Relaxed surfaces of SrCa2N2 (C2/m)

Miller indices refer to the conventional cell with roughly a = 15.3 Å, b = 3.9 Å, c = 9.6 Å, beta = 100.0°. A slab's termination, or an adsorbate's site, needn't be the most stable one. Unless it was free, the lattice is the bulk crystal's, which may come from another functional.

A (100) slab (24 Ca, 24 N and 12 Sr atoms), relaxed in r2SCAN:
60
Lattice="7.766 0 0 0 9.3357 0 0 0 30.992" pbc="T T F"
Sr 5.824 1.057 8.138
Ca 1.941 3.542 8.537
Ca 5.824 4.093 8.516
N 4.066 2.645 8.904
N 7.583 2.645 8.904
Sr 0.024 7.09 9.783
Sr 3.859 7.09 9.783
N 5.824 8.96 10.227
N 1.941 5.194 10.299
N 5.824 5.422 10.382
Ca 0.171 0.932 10.492
Ca 3.712 0.932 10.492
N 1.941 8.591 10.869
Ca 3.928 4.034 11.066
Ca 7.72 4.034 11.066
Ca 1.941 6.552 12.34
Ca 5.824 6.571 12.467
Ca 5.824 0.545 12.687
N 3.89 1.984 12.664
N 7.759 1.984 12.664
Ca 1.941 0.501 12.923
N 3.897 5.552 13.398
N 7.752 5.552 13.398
Sr 1.941 3.656 13.539
Sr 5.824 3.641 13.635
N 5.824 8.71 14.793
Ca 0.02 7.357 14.929
Ca 3.863 7.357 14.929
N 1.941 8.729 14.979
Sr 3.908 1.295 15.496
Sr 7.741 1.295 15.496
N 1.941 3.197 16.013
Ca 0.02 4.569 16.064
Ca 3.863 4.569 16.064
N 5.824 3.216 16.199
Sr 5.824 8.285 17.357
Sr 1.941 8.271 17.453
N 3.897 6.374 17.594
N 7.752 6.374 17.594
Ca 1.941 2.089 18.069
N 3.89 0.606 18.328
N 7.759 0.606 18.328
Ca 5.824 2.045 18.305
Ca 5.824 5.355 18.525
Ca 1.941 5.374 18.652
Ca 3.928 7.892 19.926
Ca 7.72 7.892 19.926
N 1.941 3.335 20.123
Ca 0.171 1.658 20.5
Ca 3.712 1.658 20.5
N 5.824 6.505 20.61
N 1.941 6.732 20.693
N 5.824 2.966 20.765
Sr 0.024 4.836 21.209
Sr 3.859 4.836 21.209
N 4.066 9.281 22.088
N 7.583 9.281 22.088
Ca 5.824 7.834 22.476
Ca 1.941 8.385 22.455
Sr 5.824 1.534 22.854

A (100) slab (12 Ca, 12 N and 6 Sr atoms), relaxed in r2SCAN with the first 14 atoms held:
30
Lattice="3.883 0 0 0 9.3357 0 0 0 30.3458" pbc="T T F"
Ca 1.941 6.605 12.043
N 0 2.007 12.626
Ca 1.941 0.571 12.761
N 0 5.596 13.094
Sr 1.941 3.758 13.645
Ca 0 7.371 14.634
N 1.941 8.71 14.85
Sr 0 1.295 15.496
N 1.941 3.216 16.142
Ca 0 4.555 16.358
Sr 1.941 8.168 17.347
N 0 6.33 17.898
Ca 1.941 2.019 18.231
N 0 0.583 18.366
Sr 1.941 0.548 7.849
Ca 1.941 3.63 8.382
N 0 2.113 8.477
Sr 0 6.872 9.426
N 1.941 5.122 10.134
N 1.941 8.695 10.319
Ca 0 0.817 10.471
Ca 0 4.021 11.126
Ca 1.941 5.339 18.947
Ca 0 7.968 20.003
N 1.941 3.327 20.326
Ca 0 1.826 20.7
N 1.941 6.654 20.937
Sr 0 4.986 21.492
N 0 9.305 21.963
Ca 1.941 8.43 22.576

A (20-1) slab (12 Ca, 12 N and 6 Sr atoms), relaxed in r2SCAN:
30
Lattice="3.883 0 0 1.9415 11.1994 0 0 0 27.6753" pbc="T T F"
Ca 3.883 8.772 8.045
Ca 3.883 1.183 8.108
N 1.941 9.978 8.781
N 1.941 2.134 9.131
Ca 1.941 5.155 9.073
N 3.883 6.568 9.302
Sr 1.941 8.129 10.513
Sr 3.883 11.171 10.589
Sr 3.883 3.015 10.885
Ca 3.883 6.097 11.724
N 1.941 4.749 11.796
N 3.883 8.681 12.21
N 3.883 0.941 12.416
Ca 1.941 9.89 13.15
Ca 1.941 1.761 13.491
Ca 1.941 4.942 14.184
Ca 3.883 8.012 14.525
N 3.883 5.761 15.259
N 1.941 9.221 15.466
N 1.941 1.954 15.88
Ca 3.883 0.606 15.951
Sr 3.883 3.687 16.791
Sr 1.941 6.731 17.086
Sr 3.883 9.773 17.162
N 3.883 0.135 18.374
N 1.941 4.568 18.544
Ca 1.941 1.548 18.602
N 3.883 7.924 18.895
Ca 3.883 5.52 19.567
Ca 1.941 9.13 19.63

A (201) slab (12 Ca, 12 N and 6 Sr atoms), relaxed in r2SCAN with the first 12 atoms held:
30
Lattice="3.883 0 0 -1.9415 13.1831 0 0 0 25.8962" pbc="T T F"
Sr 0 0.892 11.504
N 1.941 8.652 11.668
N 0 12.06 11.718
Sr 0 6.637 11.881
Ca 1.941 10.982 12.675
Ca 1.941 3.139 13.221
N 1.941 5.481 13.413
N 0 1.931 13.838
Ca 1.941 7.895 14.049
Sr 1.941 0 14.453
Ca 0 5.288 14.857
N 1.941 11.252 15.068
Ca 1.941 10.633 7.515
N 1.941 12.802 8.267
N 0 9.528 8.357
Ca 0 1.858 8.459
Sr 1.941 7.549 8.799
Ca 0 12.598 9.37
N 0 5.768 9.604
Ca 1.941 4.409 9.85
N 1.941 2.034 9.902
Ca 0 9.687 10.676
N 0 7.642 15.567
Ca 0 10.014 15.76
Ca 0 2.281 16.094
N 1.941 1.141 17.067
Sr 1.941 6.717 17.104
N 0 4.447 17.245
Sr 1.941 12.717 17.538
Ca 1.941 3.435 18.13

A (401) slab (24 Ca, 24 N and 12 Sr atoms), relaxed in r2SCAN with the first 27 atoms held:
60
Lattice="3.883 0 0 -1.9415 21.4347 0 0 0 30.4751" pbc="T T F"
N 0 19.417 12.11
Sr 1.941 17.393 12.206
N 0 15.369 12.303
N 0 1.522 12.613
Ca 1.941 14.043 12.589
N 1.941 8.315 12.669
Sr 0 10.317 12.982
Ca 0 7.027 13.317
Ca 0 3.69 13.849
Ca 1.941 0.964 13.959
Ca 0 19.062 14.491
Sr 0 15.772 14.826
N 1.941 17.774 15.139
N 1.941 3.133 15.196
Ca 1.941 12.047 15.219
N 0 10.72 15.505
Sr 1.941 8.696 15.602
N 0 6.672 15.698
Ca 1.941 5.346 15.984
N 1.941 14.26 16.008
N 0 21.054 16.065
Sr 0 1.621 16.377
Ca 1.941 19.765 16.713
Ca 1.941 16.429 17.245
Ca 0 13.702 17.354
Ca 0 10.366 17.886
Sr 0 7.075 18.222
Ca 1.941 15.114 7.752
Sr 1.941 11.769 7.891
Ca 0 8.265 8.105
N 0 13.857 8.365
Sr 0 5.207 8.795
N 1.941 6.918 8.782
N 0 10.346 9.108
N 1.941 16.991 9.392
Sr 0 18.671 9.367
Ca 0 15.628 10.035
Ca 0 12.366 10.441
Ca 1.941 9.626 10.487
Ca 1.941 6.366 11.11
Sr 1.941 2.802 11.298
N 0 4.961 11.409
N 1.941 11.824 11.732
Ca 1.941 20.783 11.774
N 1.941 9.051 18.291
N 0 15.809 18.579
N 0 1.805 18.796
Ca 1.941 3.18 18.842
N 1.941 19.243 18.972
Sr 0 21.333 19.068
N 1.941 5.463 19.355
N 0 12.462 19.411
Ca 0 18.032 19.485
Sr 1.941 14.419 19.827
Ca 1.941 11.26 20.31
Ca 1.941 8.03 20.553
Ca 0 5.237 20.772
N 0 7.319 21.492
N 1.941 9.897 22.088
Ca 0 9.167 22.906
